Relaxed point defects in Cu2Mn3O8 (C2/m)

Each is one defect in a periodic cell, named by the atoms that it adds and removes. Nearby atoms may have rearranged, and its site needn't be the most stable one. Unless it was free, the lattice is the bulk crystal's, which may come from another functional.

One O vacancy (Cu16Mn24O63, net moment 2 μB), relaxed in r2SCAN+U:
103
Lattice="0 11.2714 0 -1.8452 -5.6357 9.6938 8.6779 5.6357 4.838" pbc="T T T"
Mn 0.01 0 0.019
O 0.659 0 1.788
O 0.63 5.636 1.768
O 0.634 2.813 1.888
O 0.634 8.458 1.888
Mn -0.464 1.453 2.441
Mn -0.463 4.18 2.437
Mn -0.463 7.092 2.437
Mn -0.464 9.819 2.441
O 3.249 5.636 2.988
O 3.259 2.826 3.079
O 3.259 8.445 3.079
O 0.31 -1.288 4.228
O 0.31 1.288 4.228
O 5.159 4.096 4.183
O 0.335 4.353 4.201
O 0.335 6.918 4.201
O 5.159 7.175 4.183
O 5.115 9.769 4.227
O 5.115 12.774 4.227
Cu 1.846 5.636 4.513
Cu 6.645 8.463 4.546
Cu 6.645 14.08 4.546
Cu 1.7 0 4.742
Mn 3.877 2.823 4.836
Mn 3.877 8.448 4.836
Mn 8.672 11.271 4.851
Cu 1.088 2.837 5.188
Cu 5.907 5.636 5.176
Cu 1.088 8.435 5.188
Cu 5.906 11.271 5.222
O 2.59 1.526 5.49
O 2.601 4.107 5.494
O 7.414 4.351 5.522
O 7.414 6.921 5.522
O 2.601 7.164 5.494
O 2.59 9.745 5.49
O 7.412 9.979 5.517
O 7.412 12.564 5.517
O -0.322 0 6.601
O 4.499 2.818 6.593
O -0.315 5.636 6.614
O 4.499 8.453 6.593
O -0.32 -2.818 6.717
O -0.32 2.818 6.717
O 4.5 5.636 6.702
O 4.497 11.271 6.707
Mn 3.406 1.365 7.258
Mn 3.404 4.271 7.26
Mn 3.404 7.001 7.26
Mn 3.406 9.907 7.258
O 2.301 0 7.801
O 2.311 5.636 7.812
O 7.119 8.451 7.834
O 7.119 14.092 7.834
O 2.305 2.815 7.912
O 7.106 5.636 7.932
O 2.305 8.456 7.912
O 7.116 11.271 7.937
O -0.591 -1.289 9.037
O -0.591 1.289 9.037
O 4.215 1.518 8.997
O 4.206 4.099 9.021
O -0.586 4.348 9.037
O -0.586 6.924 9.037
O 4.206 7.173 9.021
O 4.215 9.753 8.997
Cu 0.933 5.636 9.339
Cu 0.914 0 9.359
Cu 5.706 2.815 9.369
Cu 5.706 8.456 9.369
Mn 2.942 2.793 9.672
Mn 7.685 5.636 9.698
Mn 2.942 8.479 9.672
Mn 7.738 11.271 9.697
Cu 0.178 -2.819 10.017
Cu 0.178 2.819 10.017
Cu 4.929 5.636 10.019
Cu 4.967 11.271 9.998
O 1.67 -1.517 10.343
O 1.67 1.517 10.343
O 1.678 4.096 10.34
O 1.678 7.175 10.34
O 6.439 4.348 10.363
O 6.439 6.923 10.363
O 6.466 9.985 10.353
O 6.466 12.557 10.353
O 3.662 2.686 11.367
O 3.662 8.586 11.367
O 3.595 0 11.542
O 3.54 5.636 11.584
Mn 2.505 -1.35 12.097
Mn 2.505 1.35 12.097
Mn 7.269 1.454 12.121
Mn 2.552 4.203 12.103
Mn 7.267 4.18 12.123
Mn 2.552 7.069 12.103
Mn 7.267 7.092 12.123
Mn 7.269 9.818 12.121
O 6.181 2.819 12.69
O 6.181 8.452 12.69
O 6.18 5.636 12.796
O 6.184 11.271 12.807
